Relaxed structures from a DFT study of an ordered monolayer of the phosphonic acid C11H25O4P (R-PO(OH)2 → RPO3H* + H*, R = 11-hydroxyundecyl, H* on a surface anion) on bare anatase TiO2(101)

They can include metastable forms, forms that only their symmetry keeps from distorting, and reference structures, such as a clean host or a free molecule. Many lattices were held, and may come from another functional. Learned potentials proposed many of the starting structures, and made any amorphous part.

A slab (11 C, 25 H, 36 O, 1 P and 16 Ti atoms), relaxed in rev-vdW-DF2 with the first 12 atoms held:
89
Lattice="1.8875 5.1237 0 -7.5501 0 0 0 0 48" pbc="T T F"
O -3.777 1.525 1
O -0.002 1.525 1
O -5.664 3.627 1.66
O -1.889 3.627 1.66
Ti -3.776 3.12 1.878
Ti -0.001 3.12 1.878
Ti -3.777 0.345 2.408
Ti -0.002 0.345 2.408
O -3.777 5.083 2.402
O -0.002 5.083 2.402
O -3.776 2.171 3.378
O -0.001 2.171 3.378
O -5.669 5.034 4.486
O -1.887 5.037 4.481
Ti -3.779 1.651 5.321
Ti -0.004 1.656 5.32
O -5.667 2.072 5.397
O -1.89 2.073 5.394
O -3.78 3.57 5.979
O -0.001 3.566 5.997
Ti -5.664 3.935 6.081
Ti -1.892 3.933 6.08
O -3.78 0.64 6.89
O -0.003 0.635 6.89
O -1.912 3.557 8.032
O -5.644 3.566 8.068
Ti -3.781 0.242 8.821
Ti 0.001 0.254 8.811
O -1.891 0.631 8.932
O -5.665 0.659 8.939
O 0.001 2.134 9.509
O -3.783 2.102 9.604
Ti -5.667 2.501 9.694
Ti -1.891 2.492 9.661
O -1.916 4.313 10.39
O -5.638 4.356 10.442
O -1.79 2.149 11.588
O -5.771 2.188 11.664
Ti -1.847 4.002 12.333
Ti -5.704 4.055 12.341
O 0.008 4.432 12.431
O -3.781 4.395 12.489
O -3.769 0.822 12.838
Ti -5.608 1.068 13.234
Ti -1.889 1.222 13.274
O -0.009 0.662 13.354
O -1.828 2.967 13.919
O -5.72 2.918 13.993
H -5.616 3.223 14.912
O -5.089 0.52 15.096
O -2.488 0.653 15.114
H -1.761 3.341 15.478
P -3.774 0.293 15.88
O -1.797 3.901 16.338
H -4.212 3.129 16.351
H -5.696 2.346 16.974
C -4.64 2.576 17.208
H -6.898 0.197 17.39
C -3.868 1.261 17.397
H -2.831 1.466 17.712
H 1.13 4.545 18.122
H -4.339 0.637 18.175
C -5.35 4.778 18.295
C -4.563 3.474 18.44
H -0.069 2.417 18.556
H -3.499 3.705 18.637
H -1.422 1.596 19.333
H -4.932 2.922 19.326
C -7.096 0.549 19.528
C -0.352 1.845 19.462
H -6.027 0.797 19.674
H -0.699 4.572 19.697
H -2.075 3.757 20.431
H -5.512 5.102 20.428
C -1.011 4.018 20.604
H -3.247 1.615 20.706
C -0.194 2.73 20.701
H 0.872 2.979 20.858
H -4.665 0.866 21.46
C -3.598 1.106 21.625
H -0.498 2.162 21.601
H -3.777 3.766 21.798
C -0.905 4.943 21.819
H -1.729 0.065 22
O -4.22 3.306 22.537
H -1.254 4.415 22.726
C -3.505 2.083 22.79
H -2.445 2.295 23.031
H -3.971 1.656 23.692

A slab (11 C, 25 H, 36 O, 1 P and 16 Ti atoms), relaxed in rev-vdW-DF2 with the first 12 atoms held:
89
Lattice="1.8875 5.1237 0 -7.5501 0 0 0 0 48" pbc="T T F"
O -3.777 1.525 1
O -0.002 1.525 1
O -5.664 3.627 1.66
O -1.889 3.627 1.66
Ti -3.776 3.12 1.878
Ti -0.001 3.12 1.878
Ti -3.777 0.345 2.408
Ti -0.002 0.345 2.408
O -3.777 5.083 2.402
O -0.002 5.083 2.402
O -3.776 2.171 3.378
O -0.001 2.171 3.378
O -5.664 5.033 4.487
O -1.892 5.037 4.476
Ti 0.001 1.641 5.33
Ti -3.782 1.664 5.311
O -5.664 2.066 5.405
O -1.89 2.075 5.383
O -3.779 3.568 5.981
O -0.001 3.565 5.988
Ti -5.668 3.938 6.095
Ti -1.885 3.926 6.058
O -3.759 0.637 6.879
O -0.016 0.634 6.896
O -1.901 3.552 8.029
O -5.659 3.559 8.058
Ti -3.791 0.261 8.776
Ti 0.01 0.211 8.853
O -5.664 0.644 8.912
O -1.888 0.616 8.952
O -0.003 2.121 9.525
O -3.777 2.1 9.555
Ti -1.881 2.472 9.627
Ti -5.666 2.495 9.709
O -1.928 4.325 10.383
O -5.61 4.318 10.452
O -5.734 2.103 11.606
O -1.849 2.18 11.602
Ti -1.92 4.058 12.239
Ti -5.655 3.927 12.448
O 0.013 4.468 12.391
O -3.759 4.217 12.603
O -3.805 0.816 12.809
Ti -1.956 1.095 13.171
O 0.002 0.642 13.295
Ti -5.715 1.153 13.311
O -5.918 2.867 13.957
O -1.453 2.963 13.972
H -0.465 2.993 14.042
O -5.082 0.506 15.077
O -2.506 0.745 15.056
H -1.696 3.402 15.602
P -3.769 0.383 15.874
H -4.318 3.24 16.217
O -1.739 4.017 16.405
H -5.736 2.441 16.89
C -4.686 2.702 17.107
H -6.955 0.34 17.291
C -3.873 1.415 17.336
H -2.838 1.655 17.633
H 1.08 4.677 18.022
H -4.318 0.807 18.143
C -5.402 4.914 18.193
C -4.606 3.615 18.329
H -0.104 2.554 18.478
H -3.542 3.855 18.518
H -1.464 1.734 19.247
H -4.961 3.066 19.222
C -7.144 0.676 19.434
C -0.392 1.977 19.378
H -6.074 0.918 19.582
H -0.727 4.702 19.627
H -7.451 0.101 20.33
H -2.113 3.885 20.343
C -1.049 4.143 20.527
H -3.314 1.725 20.625
C -0.236 2.853 20.624
H 0.831 3.098 20.786
H -4.722 0.974 21.395
H -0.546 2.281 21.519
C -3.656 1.221 21.55
H -3.879 3.861 21.669
C -0.954 5.064 21.746
H -1.781 0.192 21.933
O -4.29 3.425 22.44
H -1.305 4.531 22.65
C -3.56 2.213 22.703
H -2.5 2.439 22.93
H -4.012 1.794 23.616
